Relaxed crystal structures

CaSc3O5 (Cmcm), relaxed in r2SCAN:
{"group": "Cmcm", "cell": {"a": 3.103, "b": 10.351, "c": 13.182}, "sites": [["Ca", "4c", 0, 0.5129, 0.25], ["Sc", "4a", 0, 0, 0], ["Sc", "8f", 0, 0.2611, 0.1118], ["O", "4c", 0, 0.1778, 0.25], ["O", "8f", 0, 0.3593, 0.5463], ["O", "8f", 0, 0.0982, 0.6383]]}

CaBeO2 (I-42d), relaxed in r2SCAN:
{"group": "I-42d", "cell": {"a": 5.019, "c": 6.413}, "sites": [["Ca", "4b", 0, 0, 0.5], ["Be", "4a", 0, 0, 0], ["O", "8d", 0.1496, 0.25, 0.125]]}

CaY2O4 (I-42d), relaxed in r2SCAN:
{"group": "I-42d", "cell": {"a": 7.072, "c": 6.994}, "sites": [["Ca", "4a", 0, 0, 0], ["Y", "8d", 0.3633, 0.25, 0.125], ["O", "16e", 0.0685, 0.3174, 0.9354]]}

Ca2Sc2O5 (Cmcm), relaxed in r2SCAN:
{"group": "Cmcm", "cell": {"a": 3.121, "b": 10.736, "c": 13.298}, "sites": [["Ca", "4c", 0, 0.5135, 0.25], ["Ca", "4a", 0, 0, 0], ["Sc", "8f", 0, 0.2632, 0.1148], ["O", "4c", 0, 0.1719, 0.25], ["O", "8f", 0, 0.3492, 0.55], ["O", "8f", 0, 0.1096, 0.6444]]}
